Relaxed structures: R-3m KErS2(0001) on Cmcm Ta3N5(001)

6 cells of KErS2(0001) on 4 of Ta3N5(001), with [11-20] along [100]; the film is strained by −1.0% and −2.6% in the plane and +1.4% along its normal. The learned potential PET-MAD placed the film on the substrate, for up to three pairs of terminations. DFT then relaxed up to 6 Å on each side of the interface, with the rest of the substrate held and the rest of the film rigid, and the same atoms of each slab alone.

The interface (18 Er, 18 K, 100 N, 36 S and 60 Ta atoms), relaxed in r2SCAN+rVV10:
232
Lattice="3.874 0 0 0 20.4808 0 0 0 60.48" pbc="T T F"
N 1.934 2.02 6.548
N 3.871 7.14 6.548
N 1.934 12.26 6.548
N 3.871 17.38 6.548
Ta 3.871 1.461 6.814
Ta 1.934 6.581 6.814
Ta 3.871 11.702 6.814
Ta 1.934 16.822 6.814
N 1.935 4.817 7.271
N 3.872 9.937 7.271
N 1.935 15.057 7.271
N 3.872 20.177 7.271
Ta 1.936 3.241 8.373
Ta 3.873 8.361 8.373
Ta 1.936 13.481 8.373
Ta 3.873 18.601 8.373
N 3.873 2.507 8.483
N 1.936 7.627 8.483
N 3.873 12.748 8.483
N 1.936 17.868 8.483
N 1.939 4.658 9.881
N 0.002 9.778 9.881
N 1.939 14.898 9.881
N 0.002 20.018 9.881
N 1.937 1.987 10.285
N 3.873 7.107 10.285
N 1.937 12.227 10.285
N 3.873 17.347 10.285
Ta 0.002 1.381 10.483
Ta 1.94 6.501 10.483
Ta 0.002 11.621 10.483
Ta 1.94 16.741 10.483
Ta 1.937 3.752 11.695
Ta 0 8.872 11.695
Ta 1.937 13.992 11.695
Ta 0 19.112 11.695
N 0 3.158 11.835
N 1.937 8.278 11.835
N 0 13.398 11.835
N 1.937 18.518 11.835
N 0 0.482 12.303
N 1.937 5.602 12.303
N 0 10.722 12.303
N 1.937 15.842 12.303
Ta 0 2.016 13.647
N 1.937 2.694 13.647
Ta 1.937 7.136 13.647
N 0 7.814 13.647
Ta 0 12.257 13.647
N 1.937 12.934 13.647
Ta 1.937 17.377 13.647
N 0 18.054 13.647
N 0 0.482 14.99
N 1.937 5.602 14.99
N 0 10.722 14.99
N 1.937 15.842 14.99
N 0 3.158 15.458
N 1.937 8.278 15.458
N 0 13.398 15.458
N 1.937 18.518 15.458
Ta 1.937 3.752 15.598
Ta 0 8.872 15.598
Ta 1.937 13.992 15.598
Ta 0 19.112 15.598
Ta 0 1.369 16.831
Ta 1.937 6.489 16.831
Ta 0 11.609 16.831
Ta 1.937 16.729 16.831
N 1.937 1.963 16.971
N 0 7.083 16.971
N 1.937 12.203 16.971
N 0 17.323 16.971
N 1.937 4.639 17.439
N 0 9.759 17.439
N 1.937 14.879 17.439
N 0 19.999 17.439
N 0 2.426 18.782
Ta 1.937 3.104 18.782
N 1.937 7.547 18.782
Ta 0 8.224 18.782
N 0 12.667 18.782
Ta 1.937 13.344 18.782
N 1.937 17.787 18.782
Ta 0 18.464 18.782
N 1.937 4.639 20.126
N 0 9.759 20.126
N 1.937 14.879 20.126
N 0 19.999 20.126
N 1.937 1.963 20.594
N 0 7.083 20.594
N 1.937 12.203 20.594
N 0 17.323 20.594
Ta 0 1.369 20.734
Ta 1.937 6.489 20.734
Ta 0 11.609 20.734
Ta 1.937 16.729 20.734
Ta 1.937 3.752 21.967
Ta 0 8.872 21.967
Ta 1.937 13.992 21.967
Ta 0 19.112 21.967
N 0 3.158 22.107
N 1.937 8.278 22.107
N 0 13.398 22.107
N 1.937 18.518 22.107
N 0 0.482 22.575
N 1.937 5.602 22.575
N 0 10.722 22.575
N 1.937 15.842 22.575
Ta 0 2.016 23.919
N 1.937 2.694 23.919
Ta 1.937 7.136 23.919
N 0 7.814 23.919
Ta 0 12.257 23.919
N 1.937 12.934 23.919
Ta 1.937 17.377 23.919
N 0 18.054 23.919
N 0 0.482 25.262
N 1.937 5.602 25.262
N 0 10.722 25.262
N 1.937 15.842 25.262
N 0 3.158 25.73
N 1.937 8.278 25.73
N 0 13.398 25.73
N 1.937 18.518 25.73
Ta 1.937 3.752 25.87
Ta 0 8.872 25.87
Ta 1.937 13.992 25.87
Ta 0 19.112 25.87
Ta 0 1.409 27.057
Ta 1.937 6.553 27.077
Ta 0 11.616 27.11
Ta 1.937 16.696 27.069
N 1.937 1.978 27.28
N 0 7.089 27.269
N 1.937 12.211 27.278
N 0 17.333 27.273
N 1.937 4.677 27.686
N 0 9.758 27.687
N 1.937 14.872 27.687
N 0 20.023 27.689
N 0 2.579 29.066
N 1.937 7.584 29.102
N 0 12.629 29.122
N 1.937 17.852 29.056
Ta 0 18.589 29.087
Ta 1.937 3.382 29.16
Ta 0 8.305 29.173
Ta 1.937 13.312 29.173
N 1.936 14.965 30.301
N 0 20.098 30.35
N 1.938 4.844 30.418
N 3.874 9.832 30.366
Ta 0 1.435 30.656
Ta 1.937 16.744 30.677
N 1.937 1.903 30.949
Ta 1.937 6.665 30.917
N 0 7.147 30.914
N 1.937 12.211 30.933
Ta 3.874 11.529 30.954
N 0 17.282 30.954
K 3.873 14.366 32.156
K 1.936 19.446 32.395
K 1.933 3.738 32.725
S 3.873 11.337 33.61
S 1.935 7.394 33.66
S 1.935 14.69 34.34
S 3.871 18.056 34.397
S 1.933 1.039 34.505
S 3.87 4.159 34.678
Er 1.935 9.983 35.047
Er 3.871 6.598 35.5
Er 3.872 13.448 35.699
Er 1.934 16.887 35.828
Er 3.87 20.285 35.886
Er 1.933 3.192 36.147
S 3.872 9.002 36.638
S 1.935 12.069 36.945
S 1.934 5.676 37.238
S 3.871 15.628 37.301
S 1.933 19.112 37.374
S 3.87 2.005 37.534
K 1.933 0.902 39.433
K 3.87 4.316 39.433
K 1.933 7.729 39.433
K 3.87 11.143 39.433
K 1.933 14.556 39.433
K 3.87 17.97 39.433
S 1.933 3.183 41.619
S 3.87 6.597 41.619
S 1.933 10.01 41.619
S 3.87 13.424 41.619
S 1.933 16.837 41.619
S 3.87 20.251 41.619
Er 3.871 2.041 43.118
Er 1.934 5.454 43.118
Er 3.871 8.868 43.118
Er 1.934 12.281 43.118
Er 3.871 15.694 43.118
Er 1.934 19.108 43.118
S 1.934 0.896 44.618
S 3.871 4.31 44.618
S 1.934 7.723 44.618
S 3.871 11.137 44.618
S 1.934 14.55 44.618
S 3.871 17.964 44.618
K 1.933 3.178 46.801
K 3.87 6.591 46.801
K 1.933 10.005 46.801
K 3.87 13.418 46.801
K 1.933 16.832 46.801
K 3.87 20.245 46.801
S 3.87 2.017 48.952
S 1.933 5.456 48.955
S 3.87 8.844 48.952
S 1.933 12.283 48.955
S 3.87 15.671 48.952
S 1.933 19.11 48.955
Er 1.932 0.897 50.506
Er 3.869 4.278 50.475
Er 1.932 7.724 50.506
Er 3.869 11.105 50.475
Er 1.932 14.551 50.506
Er 3.869 17.931 50.475
S 1.935 3.147 52.005
S 3.87 6.566 52.032
S 1.935 9.974 52.005
S 3.87 13.393 52.032
S 1.935 16.801 52.005
S 3.87 20.22 52.032
K 1.936 5.386 53.908
K 1.936 12.213 53.908
K 1.936 19.04 53.908

The strained slab of R-3m KErS2(0001) alone (18 Er, 18 K and 36 S atoms), relaxed in r2SCAN+rVV10:
72
Lattice="3.874 0 0 0 20.4808 0 0 0 35.84" pbc="T T F"
K 1.928 5.519 7.209
K 1.928 12.347 7.209
K 1.928 19.174 7.208
S 1.928 0.941 9.068
S 3.865 4.343 9.054
S 1.928 7.768 9.068
S 3.865 11.17 9.054
S 1.927 14.595 9.068
S 3.865 17.997 9.054
Er 1.928 3.18 10.548
Er 1.928 10.007 10.548
Er 1.927 16.834 10.548
Er 3.865 6.636 10.572
Er 3.865 13.462 10.572
Er 3.864 20.289 10.572
S 3.865 2.067 12.06
S 1.928 5.457 12.055
S 3.865 8.894 12.06
S 1.927 12.284 12.055
S 3.865 15.721 12.06
S 1.927 19.111 12.055
K 1.927 0.902 14.237
K 3.864 4.315 14.237
K 1.927 7.729 14.237
K 3.864 11.142 14.237
K 1.927 14.556 14.237
K 3.864 17.969 14.237
S 1.926 3.183 16.423
S 3.863 6.597 16.423
S 1.926 10.01 16.423
S 3.863 13.424 16.423
S 1.926 16.837 16.423
S 3.863 20.25 16.423
Er 3.865 2.04 17.922
Er 1.927 5.454 17.922
Er 3.865 8.867 17.922
Er 1.927 12.281 17.922
Er 3.865 15.694 17.922
Er 1.927 19.108 17.922
S 1.927 0.896 19.422
S 3.864 4.309 19.422
S 1.927 7.723 19.422
S 3.864 11.136 19.422
S 1.927 14.55 19.422
S 3.864 17.963 19.422
K 1.927 3.178 21.605
K 3.864 6.591 21.605
K 1.927 10.005 21.605
K 3.864 13.418 21.605
K 1.927 16.831 21.605
K 3.864 20.245 21.605
S 3.863 2.016 23.756
S 1.926 5.456 23.759
S 3.863 8.843 23.756
S 1.926 12.283 23.759
S 3.863 15.67 23.756
S 1.926 19.11 23.759
Er 1.926 0.897 25.31
Er 3.862 4.277 25.279
Er 1.926 7.724 25.31
Er 3.862 11.104 25.279
Er 1.926 14.551 25.31
Er 3.862 17.931 25.279
S 1.928 3.146 26.809
S 3.864 6.566 26.836
S 1.928 9.973 26.809
S 3.864 13.393 26.836
S 1.928 16.8 26.809
S 3.864 20.22 26.836
K 1.929 5.386 28.712
K 1.929 12.213 28.712
K 1.929 19.04 28.712
